Relaxed structures from a DFT study of Ga on Hf's site near the interface of amorphous HfO2 on amorphous InGaZn4O7

They can include metastable forms and reference structures, such as a clean host or a free molecule. Learned potentials proposed many of the starting structures, and made any amorphous part.

A periodic cell (Ga23Hf79In22O314Zn88, charge +1), relaxed in HSE06:
526
Lattice="11 11 0 -11 11 0 0 0 26.5684" pbc="T T T"
O -6.622 8.599 0.099
O 4.414 8.568 0.076
O -0.07 18.101 0.536
O 2.941 6.462 0.633
O -0.062 7.139 0.592
O 2.93 17.457 0.64
In 1.512 2.497 0.896
O -4.263 8.983 0.939
O 6.767 8.961 0.918
O -1.3 9.521 0.895
In 1.479 13.51 0.855
O -1.282 20.49 0.879
Zn -3.683 7.124 1.137
Zn 0.153 10.799 1.067
Zn -3.662 18.096 1.104
Zn 0.176 21.767 1.059
O -4.837 5.547 1.319
O -4.838 16.544 1.314
O 1.247 4.469 1.445
Zn -8.14 8.366 1.426
Zn 2.872 8.37 1.378
O 1.879 9.974 1.418
Zn -5.121 12.797 1.418
Zn 5.887 12.781 1.449
O -5.862 10.983 1.52
O 5.161 10.964 1.501
O 1.267 15.466 1.466
O -9.145 9.951 1.558
In -3.044 10.521 1.576
In 7.99 10.488 1.586
O -0.118 1.579 2.017
Zn 4.414 6.026 1.958
O -0.131 12.584 2.026
Zn 4.411 17.027 1.968
Zn -0.84 7.93 2.22
Zn -7.687 11.054 2.205
Zn 3.32 11.063 2.158
Zn -0.83 18.906 2.181
O -3.192 12.44 2.298
O 7.832 12.424 2.265
Zn -5.478 9.163 2.536
Zn 5.536 9.155 2.508
O -8.363 12.864 2.516
O 2.631 12.867 2.476
O -5.611 14.235 2.591
O 5.41 14.224 2.611
O -2.104 4.115 2.695
Zn -4.081 4.373 2.71
O -2.107 15.117 2.69
Zn -4.087 15.364 2.702
Ga -1.69 2.355 2.76
O -2.581 7.243 2.8
O 4.222 7.819 2.841
Ga -1.699 13.357 2.77
O -2.573 18.236 2.782
O -6.779 7.808 2.865
Zn 1.463 5.171 3.194
Zn 1.471 16.172 3.208
O 3.446 5.437 3.605
O -3.952 9.962 3.588
O 7.049 9.955 3.578
O 3.453 16.423 3.611
Zn 0.982 1.85 3.746
O 0.111 6.496 3.678
Zn 0.986 12.854 3.726
In 3.739 14.215 3.743
O 0.114 17.507 3.656
In -7.258 14.231 3.759
O -0.727 9.165 3.93
O -0.745 20.166 3.923
O -7.001 10.563 4.04
O 3.987 10.573 4.007
In -1.959 5.698 4.138
In -1.958 16.697 4.126
O 1.726 3.545 4.433
Zn -2.79 8.673 4.444
Zn 8.215 8.659 4.42
Zn -5.211 11.242 4.408
Zn 5.78 11.225 4.408
O 1.732 14.534 4.435
O -1.035 1.872 4.498
O -1.036 12.875 4.504
O -3.909 4.877 4.631
Ga 3.637 7.076 4.565
O 2.194 8.352 4.598
O -3.912 15.878 4.622
Ga 3.624 18.054 4.596
O 2.188 19.346 4.606
Zn -0.853 10.939 4.734
Zn 10.139 10.934 4.736
Ga 0.41 7.939 4.789
Ga 0.399 18.948 4.777
O -5.982 13.083 5.049
O 5.013 13.076 5.049
O -9.721 11.301 5.113
O 1.285 11.308 5.1
Ga -8.264 10.024 5.189
Ga 2.742 10.034 5.179
Zn -4.625 14.367 5.503
Zn 6.365 14.366 5.505
O -2.72 7.188 5.681
O -5.945 7.395 5.692
O 5.057 7.402 5.678
O -2.721 18.186 5.67
Zn 1.04 4.685 5.92
O -0.961 4.953 5.871
Zn 1.049 15.683 5.92
O -0.953 15.957 5.857
Zn -1.432 3.055 6.103
Zn -4.476 6.147 6.09
O -2.096 10.415 6.119
O 8.908 10.422 6.131
Zn -1.426 14.06 6.101
Zn -4.479 17.148 6.08
O 2.361 6.077 6.303
O 2.379 17.08 6.285
O -4.984 10.858 6.394
O 6.019 10.855 6.39
O 0.08 7.927 6.585
O 0.077 18.928 6.578
Ga 1.188 1.339 6.67
Ga 1.196 12.346 6.658
O -3.225 13.423 6.739
O 7.773 13.421 6.746
Zn -5.636 8.987 6.755
Zn 5.364 8.985 6.758
Zn -6.327 12.311 6.78
Zn 4.68 12.31 6.784
O 0.465 2.984 6.929
O -7.697 9.502 6.898
O 3.315 9.519 6.887
Ga -3.307 11.513 6.947
O 0.469 13.988 6.927
O -5.638 15.521 6.894
O 5.369 15.519 6.903
Ga 7.691 11.511 6.959
In -1.535 6.563 7.334
In -1.537 17.564 7.322
Zn -0.81 9.562 7.371
O -8.144 12.126 7.419
O 2.86 12.134 7.416
Zn -0.812 20.56 7.379
Zn 3.703 5.293 7.494
Zn 3.71 16.296 7.498
Zn 1.98 7.635 7.572
Zn 1.982 18.645 7.565
O 0.123 0.284 7.736
O 0.133 11.282 7.719
O -3.358 5.524 8.004
O -3.362 16.527 7.988
O -4.649 8.343 8.358
O 6.348 8.344 8.36
In -4.418 14.668 8.426
In 6.591 14.663 8.435
Ga -8.336 10.451 8.481
Ga 2.674 10.456 8.478
O -5.755 13.03 8.509
O 5.252 13.029 8.512
Zn 0.646 3.888 8.727
O -0.314 5.576 8.746
Zn 0.648 14.886 8.728
O -0.311 16.576 8.726
O -1.599 8.386 8.752
O 1.479 9.077 8.845
O -3.287 11.263 8.753
O 7.704 11.261 8.766
O -1.604 19.389 8.764
O 2.614 4.144 8.908
O 3.504 6.893 8.864
O 2.616 15.147 8.908
O 3.498 17.893 8.861
O 1.464 20.078 8.851
Zn -7.677 13.352 9.22
Zn 3.33 13.355 9.217
Ga 0.252 0.918 9.466
Zn -6.36 8.354 9.46
Zn 4.639 8.358 9.467
Ga 0.263 11.913 9.452
In -4.249 6.46 9.619
O -6.803 10.249 9.602
O 4.204 10.253 9.606
Zn -5.255 11.534 9.61
Zn 5.753 11.54 9.626
In -4.257 17.467 9.602
O -0.296 2.591 9.827
In -3.288 9.344 9.794
In 7.71 9.348 9.814
O -8.947 11.764 9.844
O 2.062 11.768 9.84
O -0.301 13.581 9.813
O -5.638 15.904 10.036
O 5.363 15.902 10.04
In -0.051 8.93 10.289
In -0.06 19.944 10.304
O -0.861 10.859 10.387
O 10.126 10.879 10.418
Zn -2.74 12.354 10.428
O -3.634 14.12 10.393
O 7.376 14.12 10.414
In 3.314 5.509 10.454
Ga -0.719 5.921 10.478
Zn 8.265 12.347 10.462
In 3.315 16.512 10.455
Ga -0.72 16.93 10.454
O -2.566 6.117 10.892
O -4.935 7.99 10.852
O 6.07 7.993 10.855
O -2.568 17.125 10.866
O -6.929 13.088 11.05
O 4.083 13.093 11.048
O 0.518 7.127 11.093
O -4.094 10.979 11.082
O 6.908 10.983 11.105
O 0.516 18.128 11.084
Zn -5.43 14.344 11.355
Zn 5.577 14.354 11.368
O -2.069 8.867 11.48
In -7.673 10.98 11.533
In 3.344 10.984 11.541
O -2.057 19.877 11.502
Zn -2.57 4.264 11.642
Zn -2.569 15.266 11.604
O -0.574 4.555 11.726
O -0.576 15.553 11.691
Zn -0.235 2.625 11.784
Zn -0.234 13.626 11.773
O -9.405 9.806 11.945
O 1.615 9.806 11.938
O 2.303 4.601 12.073
O 3.714 6.914 12.069
O 2.303 15.615 12.072
O 3.71 17.917 12.069
Zn 2.057 7.957 12.196
Zn -1.572 10.615 12.231
Zn 2.052 18.957 12.183
Zn 9.433 10.612 12.284
O -1.919 12.593 12.284
O 9.088 12.593 12.325
Zn -8.255 13.673 12.414
Zn 2.745 13.684 12.384
Zn -2.693 7.397 12.549
Zn -2.691 18.384 12.532
Ga -5.833 7.954 12.552
Ga 5.168 7.957 12.559
O -6.297 9.736 12.584
O 4.727 9.742 12.597
Zn -4.638 10.787 12.924
O 1.023 1.822 12.978
Zn 6.388 10.795 12.963
O 1.032 12.825 12.959
Zn 0.57 5.447 13.083
Zn 0.552 16.463 13.053
O -5.868 15.005 13.161
O 5.145 15.028 13.171
O -4.459 7.05 13.416
O 6.545 7.051 13.411
O -7.281 11.935 13.455
O 3.735 11.94 13.462
O -2.831 15.09 13.524
O -2.816 4.107 13.569
Zn 3.481 5.115 13.602
Zn 3.47 16.121 13.631
Zn -9.933 10.843 13.71
Zn 1.05 10.852 13.685
O 1.399 7.116 13.807
O -4.466 12.616 13.769
O 6.552 12.637 13.794
O -1.43 17.643 13.841
O 1.397 18.123 13.797
O -1.455 6.676 13.895
O -0.799 9.969 13.873
Ga -2.738 13.268 13.851
Ga 8.284 13.275 13.895
Zn -4.521 16.09 13.939
O -0.784 20.97 13.936
Zn -4.508 5.109 13.954
Zn -0.24 8.126 14.341
O -3.853 9.614 14.281
O 7.215 9.621 14.296
O 2.932 3.187 14.431
O 2.956 14.21 14.382
Zn -0.267 19.101 14.357
O -0.073 4.27 14.634
Zn -6.927 10.264 14.615
Zn 4.064 10.257 14.611
O -0.064 15.239 14.59
O -6.49 8.209 14.737
Hf -6.2 13.227 14.663
Hf 4.807 13.253 14.663
O 4.513 8.213 14.754
O -8.804 9.724 14.914
O 2.176 9.707 14.893
Hf 1.089 2.653 14.983
Hf 1.143 13.681 14.965
O -1.706 12.521 15.173
O 9.367 12.582 15.215
Hf -1.733 5.251 15.324
Hf -1.729 16.218 15.282
O 3.14 5.753 15.408
Hf 8.78 10.308 15.436
Hf -2.27 10.362 15.351
Hf 2.582 18.726 15.438
Hf 2.584 7.707 15.466
Hf -4.511 7.867 15.517
Hf 6.552 7.856 15.5
O 3.095 16.761 15.458
O -3.751 5.915 15.601
O -10.026 11.817 15.614
O 0.979 11.848 15.586
O -3.719 16.882 15.55
O -6.237 11.701 16.029
O 4.758 11.726 16.014
O -5.891 14.758 16.028
O -2.565 8.382 16.096
O 5.09 14.784 16.054
O -2.487 19.336 16.103
O -2.845 3.778 16.239
O 0.64 7.982 16.189
O -2.82 14.739 16.209
O 0.644 18.994 16.173
O -3.484 11.482 16.54
O 7.543 11.514 16.515
O -0.779 10.026 16.615
O 1.794 3.278 16.791
O 1.831 14.302 16.793
O -0.775 21.011 16.793
Hf -9.704 10.267 16.911
Hf 1.295 10.271 16.857
Hf 3.398 4.546 17.027
O -5.616 6.591 17.028
O 5.529 6.653 16.997
O -5.138 9.122 17.022
O 5.905 9.167 16.962
O -1.215 16.992 17.035
O -1.215 6.06 17.096
Hf 3.361 15.637 17.138
O -8.083 8.784 17.204
O 2.918 8.825 17.199
Hf -2.288 13.072 17.247
Hf 8.744 13.088 17.24
Hf -4.44 4.737 17.339
Hf -0.976 8.084 17.424
Hf -4.363 15.771 17.354
Hf -0.853 18.948 17.525
Hf 5.851 11.102 17.625
Hf -5.15 11.086 17.665
O -0.753 3.526 17.974
O -0.746 14.494 18.04
O 3.09 6.285 18.102
Hf 4.547 7.993 18.13
O -9.141 11.718 18.142
O 1.947 11.687 18.069
Hf -6.514 7.957 18.198
O -0.841 12.039 18.303
O 2.966 17.247 18.329
O -0.866 1.087 18.383
O -3.719 13.936 18.367
O 7.297 13.944 18.384
O -6.078 15.344 18.445
Hf 0.915 13.29 18.492
O 4.877 15.282 18.503
Hf 0.897 2.375 18.551
O -3.329 5.854 18.746
O 0.265 9.427 18.682
O -3.274 16.857 18.743
O 0.433 20.26 18.734
O -2.317 8.689 18.911
O -2.238 19.654 18.914
O -6.277 9.917 18.998
O 4.774 9.915 18.953
O 7.493 11.315 18.965
O -3.472 11.364 18.998
O 2.427 3.826 19.119
Hf -1.52 5.063 19.091
O 0.159 17.618 19.141
O 0.183 7.154 19.233
O -5.905 12.523 19.183
O 5.125 12.522 19.224
O 2.318 14.817 19.182
Hf -1.403 16.082 19.158
O 0.469 5.78 19.566
Hf -1.624 10.612 19.574
Hf 9.335 10.59 19.556
Ga 2.395 5.76 19.759
O 5.629 7.417 19.803
O -5.354 7.444 19.852
Hf -6.751 14.269 20.017
Hf 1.802 16.693 20.044
Hf 4.173 14.259 20.096
Hf -3.311 7.654 20.305
Hf 7.154 12.968 20.288
Hf -3.328 18.629 20.253
O -2.111 3.658 20.383
Hf 1.113 8.806 20.389
Hf -3.744 13.026 20.353
O -2.311 14.619 20.425
O 2.768 7.543 20.509
O 0.678 12.98 20.502
Hf 1.163 19.96 20.53
O 0.523 2.242 20.596
O 2.426 10.331 20.585
O -8.595 10.499 20.646
Hf -6.626 11.046 20.567
Hf 4.375 10.978 20.551
O 2.722 18.596 20.63
O -0.035 15.638 20.739
O -1.916 6.364 20.923
O -1.988 12.116 20.883
O 8.87 12.062 20.875
O -2.015 17.37 20.941
O 3.544 5.074 21.136
O -0.093 10.369 21.067
O 5.912 14.445 21.098
O -5.084 14.466 21.09
O -0.145 21.459 21.059
O 3.362 12.678 21.192
O -7.639 12.792 21.161
O 3.516 15.972 21.194
O -2.619 9.497 21.298
O 8.356 9.493 21.274
O -4.827 11.536 21.422
O 6.164 11.514 21.428
Hf 4.697 7.357 21.641
Hf -0.912 13.73 21.552
Hf -6.326 7.412 21.674
Hf -1.203 2.595 21.806
Hf -9.421 11.968 21.838
O 4.735 9.425 21.861
O -6.294 9.468 21.879
Hf 1.611 11.731 21.871
O -0.053 18.993 22.031
O -0.006 8.05 22.074
O 6.72 7.953 22.118
O -4.288 7.991 22.174
O 1.371 16.931 22.302
O 1.181 5.9 22.476
Hf -0.81 16.864 22.466
O -5.289 5.896 22.629
O 5.746 5.89 22.63
Hf -0.961 6.164 22.733
Hf -4.423 10.05 22.706
Hf 6.638 9.986 22.661
O -3.256 13.485 22.689
O 7.82 13.561 22.654
Hf -1.096 9.87 22.821
Hf -1.101 20.856 22.844
O 1.666 14.2 22.925
O -0.16 1.137 23.018
O 1.645 3.153 22.96
O -0.781 4.128 23.044
Hf 2.76 4.702 23.036
O -9.403 9.666 22.961
O 1.677 9.732 23.03
O -0.156 12.126 22.955
Hf -4.537 15.056 22.996
Hf 6.455 15.082 22.999
Hf 2.868 15.643 23.122
O -0.736 14.92 23.196
O 3.525 7.234 23.317
O 3.552 18.295 23.364
O -2.849 5.465 23.54
Hf 1.539 7.711 23.479
O 8.283 10.901 23.535
O -2.74 16.474 23.455
Hf 1.506 18.674 23.467
O -2.728 10.788 23.618
O -6.474 14.516 23.604
O 4.557 14.488 23.63
O -2.035 8.03 23.676
O -8.588 11.963 23.748
O 2.365 11.997 23.819
O -2.178 19.282 23.773
Hf -3.955 7.102 24.127
Hf -3.889 18.07 24.076
O -5.294 11.606 24.22
O 5.721 11.644 24.252
O -4.916 8.926 24.501
O 6.08 8.911 24.455
Hf 0.502 13.447 24.51
O -0.083 17.715 24.462
Hf 0.532 2.442 24.585
O -0.008 6.763 24.622
Hf -3.267 12.49 24.631
O -0.232 9.65 24.728
Hf 7.689 12.463 24.678
O -0.224 20.665 24.731
Zn -1.904 4.111 24.845
Hf -6.946 12.903 24.836
O 2.397 16.686 24.826
O 2.466 5.618 24.858
Hf -9.162 10.416 24.94
Hf 4.047 12.88 24.879
Zn -1.9 15.126 24.887
O -1.493 2.137 25.039
Hf 1.848 10.422 25.025
O 7.114 14.517 24.966
O -3.849 14.552 24.978
O -1.481 13.077 25.097
O -5.433 6.103 25.249
O 5.61 6.106 25.232
O 2.167 8.399 25.287
O 2.128 19.412 25.275
Hf 3.9 7.1 25.439
Hf -7.137 7.139 25.468
O 2.363 2.869 25.623
O 2.365 13.931 25.586
Hf -1.167 19.099 25.64
O -0.039 4.135 25.67
Hf -1.153 8.129 25.709
O -7.36 11.022 25.747
O -0.056 15.1 25.731
O 3.672 11.012 25.762
O -2.856 7.108 25.921
O -2.826 18.014 25.901
O 0.807 0.852 26.03
Hf -5.475 10.195 26.078
Hf 5.559 10.15 26.056
O 0.809 11.882 26.052
O 7.303 11.342 26.308
O -3.758 11.398 26.319
Zn -5.101 15.396 26.27
Zn 5.885 15.388 26.284
Hf 1.072 5.658 26.389
O -5.928 13.612 26.376
O 5.064 13.605 26.417
Hf 1.056 16.619 26.399
